Relaxed structures from a DFT study of S at the coincidence interface of Ir(111) with Ti-terminated TiN(111)

They can include metastable forms and reference structures, such as a clean host or a free molecule. Learned potentials proposed many of the starting structures, and made any amorphous part.

A slab (Ir96N39STi52, net moment 8.3 μB), relaxed in r2SCAN with the first 42 atoms held:
188
Lattice="10.8748 0 0 -5.4374 9.4178 0 0 0 33.45" pbc="T T F"
N 9.21 0.513 12.511
N 1.273 1.18 12.511
N 4.221 1.892 12.548
N 7.12 2.71 12.548
N -0.82 3.412 12.482
N 2.065 4.091 12.491
N 4.962 4.812 12.548
N -2.931 5.579 12.491
N -0.003 6.277 12.458
N 2.887 7.002 12.482
N 5.82 7.72 12.511
N -2.076 8.417 12.482
N 0.857 9.162 12.491
Ti 2.953 0.66 13.664
Ti 5.983 1.402 13.664
Ti 8.821 2.228 13.664
Ti 0.802 2.857 13.676
Ti 3.657 3.531 13.664
Ti 6.663 4.481 13.664
Ti -1.256 5.127 13.667
Ti 1.619 5.767 13.667
Ti 4.529 6.525 13.664
Ti -3.367 7.29 13.676
Ti -0.372 7.937 13.667
Ti 2.556 8.684 13.676
Ti 5.435 9.417 13.651
Ir -0.034 1.551 15.805
Ir -1.351 3.859 15.848
Ir -0.003 6.277 15.814
Ir 2.764 6.319 15.848
Ir 4.106 8.614 15.805
Ir -4.081 8.667 15.805
Ir -1.423 8.653 15.848
Ir 8.103 1.493 15.865
Ir 2.675 1.649 15.865
Ir 1.406 3.979 15.853
Ir -2.698 6.206 15.853
Ir 5.525 6.271 15.865
Ir 1.283 8.647 15.853
Ir 5.364 1.596 15.988
Ir 6.804 3.847 15.988
Ir 4.135 3.97 15.988
Ti 2.924 0.724 6.503
Ti 5.852 1.449 6.509
Ti 8.779 2.171 6.503
Ti 0.834 2.896 6.502
Ti 3.762 3.62 6.509
Ti 6.688 4.344 6.508
Ti -1.259 5.067 6.503
Ti 1.672 5.795 6.503
Ti 4.598 6.518 6.503
Ti -3.351 7.243 6.502
Ti -0.423 7.969 6.503
Ti 2.506 8.693 6.502
Ti 5.434 9.417 6.5
N 4.599 0.241 7.615
N 7.526 0.969 7.614
N -0.419 1.69 7.61
N 2.51 2.411 7.615
N 5.434 3.138 7.619
N 8.361 3.863 7.615
N 0.416 4.585 7.61
N 3.344 5.309 7.615
N 6.267 6.034 7.615
N -1.678 6.76 7.61
N 1.253 7.486 7.61
N 4.178 8.21 7.61
N -3.768 8.931 7.61
Ti 9.199 0.485 8.817
Ti 1.255 1.204 8.817
Ti 4.185 1.93 8.829
Ti 7.106 2.66 8.829
Ti -0.842 3.381 8.82
Ti 2.087 4.098 8.818
Ti 5.013 4.824 8.829
Ti -2.934 5.556 8.818
Ti -0.003 6.277 8.812
Ti 2.925 6.998 8.819
Ti 5.85 7.725 8.817
Ti -2.091 8.452 8.819
Ti 0.839 9.177 8.818
N 2.929 0.716 10.066
N 5.856 1.452 10.076
N 8.784 2.179 10.066
N 0.841 2.892 10.06
N 3.763 3.615 10.076
N 6.683 4.346 10.076
N -1.259 5.07 10.054
N 1.67 5.793 10.054
N 4.59 6.518 10.066
N -3.356 7.239 10.06
N -0.421 7.968 10.054
N 2.507 8.7 10.06
N 5.434 9.416 10.063
Ti 4.613 0.233 11.319
Ti 7.543 0.978 11.312
Ti -0.409 1.695 11.296
Ti 2.509 2.392 11.312
Ti 8.36 3.878 11.318
Ti 0.423 4.586 11.309
Ti 3.33 5.301 11.319
Ti 6.251 6.043 11.312
Ti -1.68 6.753 11.31
Ti 1.249 7.492 11.309
Ti 4.168 8.217 11.297
Ti -3.768 8.919 11.297
Ti 5.434 3.137 11.352
Ir 1.344 0.803 18.113
Ir 9.502 0.763 18.115
Ir 0.006 3.152 18.118
Ir -1.344 5.478 18.135
Ir 1.357 5.518 18.133
Ir -2.714 7.833 18.119
Ir -0.025 7.837 18.134
Ir 2.698 7.848 18.117
Ir 5.457 7.848 18.115
Ir 4.033 0.782 18.155
Ir 6.756 0.761 18.151
Ir 5.434 3.138 18.196
Ir 8.176 3.103 18.158
Ir 2.713 3.183 18.151
Ir 4.094 5.529 18.156
Ir 6.833 5.472 18.154
Ir 10.873 -0.001 20.335
Ir -1.346 2.34 20.342
Ir 1.359 2.353 20.344
Ir 0.009 4.704 20.343
Ir -1.368 7.057 20.343
Ir 1.354 7.072 20.343
Ir 4.079 7.08 20.344
Ir 6.794 7.064 20.34
Ir -2.738 9.412 20.346
Ir 2.715 9.417 20.342
Ir 6.796 2.342 20.367
Ir 4.064 2.354 20.362
Ir -2.707 4.694 20.357
Ir 2.721 4.726 20.353
Ir 5.439 4.715 20.368
Ir -0.023 9.412 20.353
Ir -0.006 1.568 22.579
Ir 2.717 1.568 22.581
Ir 5.437 1.567 22.573
Ir 8.155 1.568 22.572
Ir -1.362 3.923 22.565
Ir 1.356 3.921 22.571
Ir 4.077 3.926 22.572
Ir 6.797 3.923 22.589
Ir -2.721 6.273 22.565
Ir -0.005 6.276 22.562
Ir 2.719 6.279 22.569
Ir 5.435 6.279 22.573
Ir -4.083 8.627 22.58
Ir -1.366 8.631 22.572
Ir 1.357 8.634 22.568
Ir 4.078 8.634 22.578
Ir 1.357 0.783 24.768
Ir 4.062 0.779 24.791
Ir 6.796 0.78 24.782
Ir 9.526 0.779 24.794
Ir 0.009 3.129 24.791
Ir 2.707 3.13 24.791
Ir 5.426 3.132 24.776
Ir 8.165 3.132 24.775
Ir -1.357 5.492 24.778
Ir 1.357 5.492 24.77
Ir 4.074 5.496 24.782
Ir 6.795 5.503 24.776
Ir -0.006 7.847 24.77
Ir 2.717 7.849 24.774
Ir -2.725 7.857 24.79
Ir 5.439 7.86 24.795
Ir 4.114 2.372 26.944
Ir 6.796 2.356 26.948
Ir 9.479 2.376 26.945
Ir -0.002 4.718 26.948
Ir 2.72 4.72 26.949
Ir 5.437 4.706 26.947
Ir 8.153 4.706 26.946
Ir 6.795 7.018 26.945
Ir -1.351 7.054 26.947
Ir 1.358 7.063 26.947
Ir 0.009 9.411 26.948
Ir 1.359 2.398 27.041
Ir 4.068 7.055 26.952
Ir -2.68 9.391 27.041
Ir 2.707 9.416 26.951
Ir 5.398 9.396 27.042
S 1.361 0.783 28.663

A slab (Ir95N39STi52, net moment 7.8 μB), relaxed in r2SCAN with the first 42 atoms held:
187
Lattice="10.8748 0 0 -5.4374 9.4178 0 0 0 33.45" pbc="T T F"
N 9.21 0.513 12.511
N 1.273 1.18 12.511
N 4.221 1.892 12.548
N 7.12 2.71 12.548
N -0.82 3.412 12.482
N 2.065 4.091 12.491
N 4.962 4.812 12.548
N -2.931 5.579 12.491
N -0.003 6.277 12.458
N 2.887 7.002 12.482
N 5.82 7.72 12.511
N -2.076 8.417 12.482
N 0.857 9.162 12.491
Ti 2.953 0.66 13.664
Ti 5.983 1.402 13.664
Ti 8.821 2.228 13.664
Ti 0.802 2.857 13.676
Ti 3.657 3.531 13.664
Ti 6.663 4.481 13.664
Ti -1.256 5.127 13.667
Ti 1.619 5.767 13.667
Ti 4.529 6.525 13.664
Ti -3.367 7.29 13.676
Ti -0.372 7.937 13.667
Ti 2.556 8.684 13.676
Ti 5.435 9.417 13.651
Ir -0.034 1.551 15.805
Ir -1.351 3.859 15.848
Ir -0.003 6.277 15.814
Ir 2.764 6.319 15.848
Ir 4.106 8.614 15.805
Ir -4.081 8.667 15.805
Ir -1.423 8.653 15.848
Ir 8.103 1.493 15.865
Ir 2.675 1.649 15.865
Ir 1.406 3.979 15.853
Ir -2.698 6.206 15.853
Ir 5.525 6.271 15.865
Ir 1.283 8.647 15.853
Ir 5.364 1.596 15.988
Ir 6.804 3.847 15.988
Ir 4.135 3.97 15.988
S 2.929 7.002 4.777
Ti 0.017 0.02 6.506
Ti 2.924 0.725 6.505
Ti 5.848 1.445 6.511
Ti 8.779 2.17 6.505
Ti 0.84 2.894 6.505
Ti 3.77 3.591 6.515
Ti 6.687 4.344 6.511
Ti -1.258 5.069 6.505
Ti 1.684 5.811 6.486
Ti 4.58 6.523 6.487
Ti -3.353 7.248 6.505
Ti -0.453 7.978 6.509
Ti 2.511 8.674 6.486
N 4.598 0.242 7.623
N 7.52 0.989 7.613
N -0.422 1.692 7.615
N 2.509 2.411 7.623
N 5.437 3.139 7.624
N 8.36 3.863 7.617
N 0.402 4.57 7.609
N 3.345 5.305 7.601
N 6.288 6.029 7.614
N -1.679 6.757 7.616
N 1.247 7.488 7.598
N 4.181 8.214 7.597
N -3.767 8.931 7.618
Ti 9.193 0.485 8.816
Ti 1.254 1.206 8.822
Ti 4.186 1.93 8.835
Ti 7.103 2.66 8.829
Ti -0.841 3.379 8.819
Ti 2.083 4.102 8.817
Ti 5.016 4.83 8.828
Ti -2.933 5.559 8.818
Ti 0.001 6.272 8.81
Ti 2.925 6.998 8.813
Ti 5.848 7.72 8.817
Ti -2.092 8.451 8.825
Ti 0.844 9.178 8.817
N 2.929 0.716 10.07
N 5.858 1.452 10.077
N 8.783 2.178 10.068
N 0.84 2.894 10.061
N 3.763 3.618 10.076
N 6.682 4.348 10.077
N -1.257 5.07 10.056
N 1.67 5.794 10.052
N 4.589 6.518 10.064
N -3.357 7.238 10.061
N -0.418 7.967 10.054
N 2.507 8.7 10.057
N 5.432 9.414 10.063
Ti 4.614 0.233 11.318
Ti 7.543 0.978 11.312
Ti -0.409 1.693 11.296
Ti 2.51 2.393 11.311
Ti 8.36 3.878 11.317
Ti 0.423 4.585 11.309
Ti 3.33 5.302 11.315
Ti 6.251 6.043 11.313
Ti -1.679 6.754 11.309
Ti 1.249 7.491 11.306
Ti 4.167 8.216 11.294
Ti -3.769 8.919 11.296
Ti 5.434 3.139 11.352
Ir 1.344 0.803 18.114
Ir 9.503 0.763 18.116
Ir 0.006 3.152 18.116
Ir 2.713 3.183 18.149
Ir -1.342 5.479 18.132
Ir 1.358 5.516 18.136
Ir 6.834 5.471 18.148
Ir -2.714 7.832 18.116
Ir -0.025 7.838 18.136
Ir 2.699 7.848 18.134
Ir 5.457 7.849 18.117
Ir 4.032 0.782 18.154
Ir 6.755 0.759 18.152
Ir 5.434 3.138 18.191
Ir 8.176 3.102 18.152
Ir 4.094 5.529 18.157
Ir -1.349 2.344 20.342
Ir 1.36 2.354 20.34
Ir 0.005 4.704 20.341
Ir -1.371 7.052 20.34
Ir 6.796 7.057 20.34
Ir -2.738 9.411 20.343
Ir 5.435 9.416 20.332
Ir 8.151 0.005 20.354
Ir 6.797 2.346 20.361
Ir 4.067 2.356 20.361
Ir -2.709 4.692 20.356
Ir 2.723 4.725 20.352
Ir 5.445 4.713 20.361
Ir 1.349 7.069 20.354
Ir 4.084 7.075 20.356
Ir -0.022 9.413 20.352
Ir -0.003 1.568 22.574
Ir 2.713 1.565 22.575
Ir 5.437 1.569 22.574
Ir 8.159 1.564 22.572
Ir -1.364 3.923 22.573
Ir 1.352 3.922 22.567
Ir 4.078 3.923 22.575
Ir 6.802 3.925 22.58
Ir -2.721 6.271 22.572
Ir -0.001 6.277 22.558
Ir 2.716 6.273 22.577
Ir 5.434 6.281 22.572
Ir -4.08 8.628 22.574
Ir -1.367 8.626 22.567
Ir 1.352 8.634 22.577
Ir 4.083 8.636 22.584
Ir 1.359 0.784 24.778
Ir 4.073 0.781 24.773
Ir 6.8 0.785 24.768
Ir 9.507 0.786 24.771
Ir 2.716 3.136 24.773
Ir -0.022 3.15 24.787
Ir 5.459 3.151 24.788
Ir 8.156 3.17 24.833
Ir -1.388 5.474 24.83
Ir 1.351 5.497 24.765
Ir 4.081 5.498 24.769
Ir 6.823 5.475 24.832
Ir -2.721 7.817 24.787
Ir -0.004 7.837 24.765
Ir 2.714 7.847 24.774
Ir 5.435 7.839 24.772
Ir 8.154 0.01 26.946
Ir -1.333 2.31 26.928
Ir 6.769 2.312 26.927
Ir 0.049 4.705 26.925
Ir 2.718 4.707 26.948
Ir 5.385 4.705 26.928
Ir -1.339 7.102 26.926
Ir 1.348 7.058 26.942
Ir 4.084 7.058 26.945
Ir 6.77 7.105 26.929
Ir -0.003 9.416 26.948
Ir 1.357 2.353 26.953
Ir 4.082 2.356 26.951
Ir -2.721 9.408 26.952
Ir 5.435 9.417 26.951

A slab (Ir96N39STi52, net moment 8.3 μB), relaxed in r2SCAN with the first 42 atoms held:
188
Lattice="10.8748 0 0 -5.4374 9.4178 0 0 0 33.45" pbc="T T F"
N 9.21 0.513 12.511
N 1.273 1.18 12.511
N 4.221 1.892 12.548
N 7.12 2.71 12.548
N -0.82 3.412 12.482
N 2.065 4.091 12.491
N 4.962 4.812 12.548
N -2.931 5.579 12.491
N -0.003 6.277 12.458
N 2.887 7.002 12.482
N 5.82 7.72 12.511
N -2.076 8.417 12.482
N 0.857 9.162 12.491
Ti 2.953 0.66 13.664
Ti 5.983 1.402 13.664
Ti 8.821 2.228 13.664
Ti 0.802 2.857 13.676
Ti 3.657 3.531 13.664
Ti 6.663 4.481 13.664
Ti -1.256 5.127 13.667
Ti 1.619 5.767 13.667
Ti 4.529 6.525 13.664
Ti -3.367 7.29 13.676
Ti -0.372 7.937 13.667
Ti 2.556 8.684 13.676
Ti 5.435 9.417 13.651
Ir -0.034 1.551 15.805
Ir -1.351 3.859 15.848
Ir -0.003 6.277 15.814
Ir 2.764 6.319 15.848
Ir 4.106 8.614 15.805
Ir -4.081 8.667 15.805
Ir -1.423 8.653 15.848
Ir 8.103 1.493 15.865
Ir 2.675 1.649 15.865
Ir 1.406 3.979 15.853
Ir -2.698 6.206 15.853
Ir 5.525 6.271 15.865
Ir 1.283 8.647 15.853
Ir 5.364 1.596 15.988
Ir 6.804 3.847 15.988
Ir 4.135 3.97 15.988
Ti 2.924 0.724 6.503
Ti 5.852 1.449 6.509
Ti 8.779 2.172 6.503
Ti 0.834 2.896 6.502
Ti 3.762 3.62 6.509
Ti 6.687 4.344 6.509
Ti -1.259 5.067 6.503
Ti 1.672 5.795 6.503
Ti 4.598 6.518 6.503
Ti -3.351 7.243 6.502
Ti -0.424 7.969 6.503
Ti 2.506 8.693 6.502
Ti 5.434 9.417 6.5
N 4.599 0.241 7.615
N 7.526 0.968 7.614
N -0.419 1.69 7.61
N 2.51 2.411 7.615
N 5.434 3.138 7.619
N 8.36 3.863 7.615
N 0.416 4.585 7.61
N 3.344 5.309 7.615
N 6.267 6.034 7.615
N -1.678 6.76 7.61
N 1.252 7.486 7.61
N 4.178 8.21 7.61
N -3.768 8.931 7.61
Ti 9.199 0.485 8.817
Ti 1.255 1.204 8.817
Ti 4.185 1.93 8.829
Ti 7.106 2.66 8.829
Ti -0.842 3.381 8.82
Ti 2.087 4.098 8.818
Ti 5.013 4.824 8.829
Ti -2.935 5.556 8.818
Ti -0.003 6.277 8.812
Ti 2.925 6.998 8.819
Ti 5.85 7.725 8.817
Ti -2.091 8.452 8.819
Ti 0.839 9.177 8.818
N 2.929 0.716 10.066
N 5.856 1.452 10.076
N 8.784 2.179 10.066
N 0.841 2.892 10.06
N 3.763 3.615 10.076
N 6.683 4.346 10.075
N -1.259 5.07 10.054
N 1.67 5.793 10.054
N 4.589 6.518 10.066
N -3.356 7.239 10.06
N -0.421 7.968 10.054
N 2.506 8.7 10.06
N 5.434 9.416 10.063
Ti 4.613 0.233 11.319
Ti 7.543 0.977 11.312
Ti -0.409 1.695 11.296
Ti 2.509 2.392 11.312
Ti 8.36 3.879 11.319
Ti 0.423 4.585 11.309
Ti 3.33 5.302 11.318
Ti 6.251 6.043 11.312
Ti -1.681 6.753 11.309
Ti 1.249 7.492 11.309
Ti 4.168 8.217 11.296
Ti -3.768 8.919 11.297
Ti 5.434 3.138 11.352
Ir 1.344 0.804 18.115
Ir 9.501 0.764 18.114
Ir 0.007 3.152 18.118
Ir -1.345 5.478 18.138
Ir 1.356 5.518 18.133
Ir -2.714 7.835 18.118
Ir -0.026 7.837 18.134
Ir 2.698 7.849 18.117
Ir 5.457 7.849 18.114
Ir 4.033 0.783 18.155
Ir 6.756 0.761 18.151
Ir 5.432 3.138 18.193
Ir 8.176 3.107 18.159
Ir 2.713 3.184 18.151
Ir 4.095 5.531 18.154
Ir 6.834 5.471 18.154
Ir 8.151 0.001 20.342
Ir 10.872 0 20.333
Ir -1.346 2.339 20.343
Ir 1.361 2.354 20.345
Ir 0.013 4.704 20.343
Ir -1.368 7.062 20.343
Ir 1.354 7.073 20.342
Ir 4.078 7.08 20.344
Ir 6.791 7.067 20.341
Ir -2.738 9.416 20.348
Ir 6.791 2.341 20.363
Ir 4.064 2.356 20.366
Ir -2.711 4.695 20.358
Ir 2.722 4.726 20.353
Ir 5.435 4.714 20.363
Ir -0.022 9.415 20.354
Ir -0.004 1.569 22.582
Ir 2.712 1.567 22.582
Ir 5.435 1.569 22.584
Ir 8.158 1.569 22.577
Ir -1.367 3.927 22.552
Ir 1.353 3.925 22.576
Ir 4.076 3.926 22.583
Ir 6.806 3.929 22.56
Ir -2.722 6.269 22.553
Ir -0.005 6.278 22.564
Ir 2.716 6.281 22.569
Ir 5.435 6.282 22.578
Ir -4.083 8.63 22.582
Ir -1.366 8.63 22.576
Ir 1.356 8.634 22.569
Ir 4.078 8.636 22.575
Ir 1.362 0.788 24.792
Ir 4.067 0.787 24.789
Ir 6.79 0.787 24.781
Ir 9.518 0.787 24.785
Ir 0.006 3.135 24.783
Ir 2.715 3.133 24.788
Ir 5.426 3.135 24.784
Ir 8.155 3.141 24.777
Ir -1.362 5.492 24.774
Ir 1.357 5.491 24.777
Ir 4.075 5.491 24.782
Ir 6.797 5.493 24.777
Ir 2.715 7.85 24.773
Ir -2.723 7.856 24.783
Ir -0.009 7.85 24.777
Ir 5.439 7.852 24.785
Ir -1.364 2.361 26.948
Ir 6.798 2.358 26.946
Ir -0.007 4.71 26.945
Ir 5.439 4.71 26.947
Ir 8.153 4.709 26.947
Ir -1.364 7.058 26.944
Ir 1.354 7.063 26.948
Ir 6.795 7.057 26.948
Ir 0.041 9.392 26.95
Ir 8.154 0.007 26.953
Ir 1.323 2.377 27.036
Ir 4.111 2.373 27.034
Ir 2.717 4.761 26.95
Ir 4.08 7.063 26.952
Ir -2.719 9.377 27.035
Ir 5.393 9.394 26.956
S 2.716 1.57 28.666
